Relaxed surfaces of Sb2Fe4O9 (Pbam)

Miller indices refer to the conventional cell with roughly a = 7.8 Å, b = 8.3 Å, c = 6.0 Å. A slab's termination, or an adsorbate's site, needn't be the most stable one. Unless it was free, the lattice is the bulk crystal's, which may come from another functional.

A (100) slab (32 Fe, 72 O and 16 Sb atoms), relaxed in r2SCAN:
120
Lattice="8.2611 0 0 0 11.9479 0 0 0 31.4614" pbc="T T F"
Sb 5.333 0 7.217
Sb 5.333 5.974 7.217
O 3.692 0 8.306
O 3.692 5.974 8.306
O 5.93 1.446 8.371
O 5.93 4.528 8.371
O 5.93 7.419 8.371
O 5.93 10.502 8.371
O 3.285 2.987 8.648
O 3.285 8.961 8.648
Fe 6.566 2.987 9.195
Fe 6.566 8.961 9.195
Fe 3.961 1.528 9.549
Fe 3.961 4.446 9.549
Fe 3.961 7.502 9.549
Fe 3.961 10.42 9.549
O 8.173 2.987 9.913
O 8.173 8.961 9.913
O 5.143 2.987 10.574
O 5.143 8.961 10.574
O 4.791 0 10.803
O 2.491 1.437 10.841
O 2.491 4.537 10.841
O 4.791 5.974 10.803
O 2.491 7.411 10.841
O 2.491 10.511 10.841
Fe 1.375 2.987 10.936
Fe 1.375 8.961 10.936
Sb 6.755 0 11.2
Sb 6.755 5.974 11.2
Sb 2.714 0 12.214
Sb 2.714 5.974 12.214
Fe 5.472 2.987 12.439
Fe 5.472 8.961 12.439
O 0.708 0 12.559
O 6.595 1.445 12.592
O 6.595 4.529 12.592
O 0.708 5.974 12.559
O 6.595 7.419 12.592
O 6.595 10.503 12.592
O 0.858 2.987 12.7
O 0.858 8.961 12.7
O 4.1 2.987 13.599
O 4.1 8.961 13.599
Fe 0.021 1.549 13.715
Fe 0.021 4.425 13.715
Fe 0.021 7.523 13.715
Fe 0.021 10.399 13.715
O 7.518 2.987 14.815
O 7.518 8.961 14.815
O 7.625 0 14.874
O 1.708 1.423 14.865
Fe 2.825 2.987 14.89
O 1.708 4.551 14.865
O 7.625 5.974 14.874
O 1.708 7.397 14.865
Fe 2.825 8.961 14.89
O 1.708 10.525 14.865
Sb 5.627 0 15.223
Sb 5.627 5.974 15.223
Sb 1.496 0 16.238
Sb 1.496 5.974 16.238
O 3.495 0 16.587
O 5.838 1.423 16.596
O 3.388 2.987 16.647
Fe 6.955 2.987 16.571
O 5.838 4.551 16.596
O 3.495 5.974 16.587
O 5.838 7.397 16.596
O 3.388 8.961 16.647
Fe 6.955 8.961 16.571
O 5.838 10.525 16.596
Fe 4.151 1.549 17.746
Fe 4.151 4.425 17.746
Fe 4.151 7.523 17.746
Fe 4.151 10.399 17.746
O 8.231 2.987 17.863
O 8.231 8.961 17.863
O 4.989 2.987 18.761
O 4.989 8.961 18.761
O 4.839 0 18.902
O 2.465 1.445 18.869
O 2.465 4.529 18.869
O 4.839 5.974 18.902
O 2.465 7.419 18.869
O 2.465 10.503 18.869
Fe 1.341 2.987 19.022
Fe 1.341 8.961 19.023
Sb 6.845 0 19.247
Sb 6.845 5.974 19.247
Sb 2.625 0 20.262
Sb 2.625 5.974 20.262
Fe 5.505 2.987 20.525
Fe 5.506 8.961 20.525
O 6.622 1.437 20.621
O 6.622 4.537 20.621
O 6.622 7.411 20.621
O 6.622 10.511 20.621
O 0.661 0 20.659
O 0.661 5.974 20.659
O 1.012 2.987 20.888
O 1.012 8.961 20.888
O 4.043 2.987 21.548
O 4.043 8.961 21.548
Fe 8.091 1.528 21.913
Fe 8.091 4.446 21.913
Fe 8.091 7.502 21.913
Fe 8.091 10.42 21.913
Fe 2.435 2.987 22.266
Fe 2.435 8.961 22.266
O 7.416 2.987 22.813
O 7.415 8.961 22.813
O 1.799 1.446 23.09
O 1.799 4.528 23.09
O 1.799 7.42 23.091
O 1.799 10.502 23.091
O 7.822 0 23.155
O 7.822 5.974 23.155
Sb 1.203 0 24.244
Sb 1.203 5.974 24.244

A (010) slab (32 Fe, 72 O and 16 Sb atoms), relaxed in r2SCAN:
120
Lattice="10.0615 0 0 -2.9675 9.614 0 0 0 31.9919" pbc="T T F"
Sb 8.531 1.129 7.113
Sb 2.017 5.936 7.113
O 6.757 0.67 7.657
O 8.446 2.96 7.657
O 0.242 5.477 7.657
O 1.932 7.767 7.657
Fe -0.465 4.055 8.576
Fe 3.082 8.862 8.576
O 9.445 0.455 8.838
O 2.93 5.262 8.838
O 1.03 2.952 8.94
O 4.577 7.759 8.94
Fe 0.914 1.238 9.825
Fe 2.634 3.568 9.825
Fe 4.461 6.045 9.825
Fe 6.181 8.375 9.825
O -1.236 4.624 10.125
O 2.311 9.431 10.125
O 2.751 1.682 10.317
O 6.298 6.489 10.317
O 4.483 4.116 10.469
O -2.032 8.923 10.469
Fe 4.099 0.688 11.11
Fe 7.646 5.495 11.11
Sb 7.986 1.532 11.257
Sb 1.471 6.339 11.257
O -0.086 1.837 11.429
O 1.766 4.347 11.429
O 3.461 6.644 11.429
O 5.313 9.154 11.429
O 5.015 1.927 12.275
O 6.731 4.254 12.275
O -1.5 6.734 12.275
O 0.217 9.061 12.275
Sb 4.761 3.911 12.43
Sb -1.753 8.718 12.43
Fe 0.767 3.146 12.591
Fe 4.314 7.953 12.591
O 7.717 1.73 13.215
O -0.626 4.174 13.185
O 1.202 6.537 13.215
O 2.921 8.981 13.185
Fe 5.846 1.177 13.928
O 1.779 2.4 13.883
Fe 7.694 3.68 13.928
Fe -0.668 5.984 13.928
O 5.326 7.207 13.883
Fe 1.179 8.487 13.928
O 5.858 3.102 14.612
O -0.656 7.909 14.612
O 4.156 0.646 14.747
O 7.703 5.453 14.747
Fe 2.732 1.697 15.25
Fe 6.279 6.503 15.25
Sb 8.82 0.916 15.4
Sb 2.306 5.723 15.4
O 6.864 0.597 15.61
O 8.548 2.879 15.61
O 0.349 5.404 15.61
O 2.033 7.686 15.61
O 1.741 0.498 16.378
O 3.585 2.996 16.378
O 5.288 5.305 16.378
O 7.132 7.803 16.378
Sb 5.554 3.326 16.59
Sb -0.961 8.133 16.59
Fe -0.544 4.113 16.732
Fe 3.003 8.92 16.732
O 0.88 3.063 17.253
O 4.427 7.87 17.253
O 9.131 0.686 17.375
O 2.617 5.493 17.375
Fe 0.891 1.277 18.049
Fe 2.589 3.579 18.049
Fe 4.438 6.084 18.049
Fe 6.137 8.385 18.049
O 5.002 0.021 18.082
O 8.549 4.828 18.082
O 2.616 1.782 18.81
O 4.476 4.122 18.77
O 6.163 6.589 18.81
O -2.039 8.929 18.77
Fe 4.008 0.754 19.395
Fe 7.555 5.561 19.395
Sb 8.011 1.513 19.565
Sb 1.496 6.32 19.565
O -0.093 1.845 19.714
O 1.757 4.352 19.714
O 3.454 6.651 19.714
O 5.304 9.158 19.714
O 5.029 1.914 20.552
O 6.748 4.244 20.552
O -1.485 6.721 20.552
O 0.234 9.051 20.552
Sb 4.745 3.923 20.729
Sb -1.77 8.73 20.729
Fe 0.853 3.083 20.874
Fe 4.4 7.89 20.874
O 7.735 1.717 21.528
O 1.22 6.524 21.528
O -0.496 4.078 21.675
O 3.051 8.885 21.675
O 2.043 2.205 21.847
O 5.59 7.012 21.847
Fe 5.889 1.165 22.158
Fe 7.718 3.643 22.158
Fe -0.625 5.972 22.158
Fe 1.203 8.45 22.158
O 4.29 0.546 23.05
O 6.167 2.874 23.132
O 7.837 5.353 23.05
O -0.348 7.681 23.132
Fe 2.794 1.651 23.41
Fe 6.341 6.458 23.41
O 1.632 0.565 24.325
O 3.489 3.081 24.325
O 5.179 5.372 24.325
O 7.036 7.888 24.325
Sb 5.265 3.539 24.866
Sb -1.25 8.346 24.866

A (110) slab (32 Fe, 72 O and 16 Sb atoms), relaxed in r2SCAN with the first 52 atoms held:
120
Lattice="11.9479 0 0 -5.974 11.5668 0 0 0 25.1872" pbc="T T F"
O -4.552 9.135 10.453
O -1.422 9.135 10.453
O 1.422 9.135 10.453
O 4.552 9.135 10.453
O 2.987 0.125 11.334
O 8.961 0.125 11.334
Sb 0 8.02 11.288
Sb 5.974 8.02 11.288
Fe -2.987 9.889 11.281
Fe 2.987 9.889 11.281
Fe 2.987 1.923 11.402
Fe 8.961 1.923 11.402
Sb 0 3.776 11.417
Sb 5.974 3.776 11.417
O -2.987 5.882 11.361
O 2.987 5.882 11.361
O 1.44 2.662 12.265
O 4.534 2.662 12.265
O 7.414 2.662 12.265
O 10.508 2.662 12.265
O -2.987 9.047 12.922
O 2.987 9.047 12.922
O 0 9.193 12.952
O 5.974 9.193 12.952
Fe -2.987 5.986 13.157
Fe 2.987 5.986 13.157
Sb 0 0.095 13.473
Sb 5.974 0.095 13.473
O 0 4.368 13.864
O 5.974 4.368 13.864
O -1.44 6.864 13.879
O 1.44 6.864 13.879
O 4.534 6.864 13.879
O 7.414 6.864 13.879
O 2.987 4.379 14.05
O 8.961 4.379 14.05
Fe -1.554 3.061 14.235
Fe 1.554 3.061 14.235
Fe 4.42 3.061 14.235
Fe 7.528 3.061 14.235
Fe -4.42 8.842 14.238
Fe -1.554 8.842 14.238
Fe 1.554 8.842 14.238
Fe 4.42 8.842 14.238
O 2.987 1.75 14.467
O 8.961 1.75 14.467
O 0 1.782 14.613
O 5.974 1.782 14.613
O -4.552 10.849 14.605
O -1.422 10.849 14.605
O 1.422 10.849 14.605
O 4.552 10.849 14.605
O 2.986 2.242 7.223
O 8.96 2.242 7.223
O 0 3.329 7.365
O 5.974 3.329 7.365
Sb 0 5.45 7.528
Sb 5.974 5.45 7.528
Fe 2.986 0.33 7.675
Fe 8.96 0.33 7.675
O -2.987 9.99 7.842
O 2.987 9.99 7.842
O 0 10.032 8.276
O 5.974 10.032 8.276
Fe 1.533 2.826 8.435
Fe 4.44 2.826 8.434
Fe 7.507 2.826 8.435
Fe 10.414 2.826 8.434
O 0 7.515 8.422
O 5.974 7.515 8.422
O 1.399 0.794 8.501
O 4.574 0.794 8.499
O 7.373 0.794 8.501
O 10.548 0.794 8.499
Fe -4.454 8.79 8.485
Fe -1.52 8.79 8.485
Fe 1.52 8.79 8.485
Fe 4.454 8.79 8.485
O -1.487 4.94 8.743
O 1.486 4.94 8.744
O 4.487 4.94 8.743
O 7.46 4.94 8.744
O -2.987 7.498 8.664
O 2.987 7.498 8.664
Fe -2.987 5.827 9.526
Fe 2.987 5.827 9.526
Sb -0.001 0.023 9.616
Sb 5.973 0.023 9.616
O 2.987 2.844 9.81
O 8.961 2.844 9.81
O -0.001 2.522 9.879
O 5.973 2.522 9.879
Sb 0 6.071 15.048
Sb 5.974 6.071 15.048
Fe 3.043 0.139 15.347
Fe 9.017 0.139 15.347
O -0.002 8.474 15.51
O 5.972 8.474 15.511
O -2.989 8.789 15.558
O 2.985 8.788 15.558
O -1.433 3.42 16.234
O 1.386 3.418 16.155
O 4.541 3.42 16.234
O 7.36 3.418 16.155
Fe 2.913 4.399 16.323
Fe 8.887 4.399 16.322
O -2.915 6.086 16.704
O 3.059 6.086 16.707
O 3.962 0.739 16.837
O 9.936 0.739 16.837
Sb -0.387 1.853 16.81
Sb 5.587 1.853 16.81
Fe -2.964 7.839 17.183
Fe 3.011 7.84 17.183
Sb 0.042 9.359 17.382
Sb 6.017 9.36 17.382
O 1.436 8.22 18.034
O 7.41 8.219 18.034
O -1.437 8.353 18.051
O 4.537 8.354 18.051
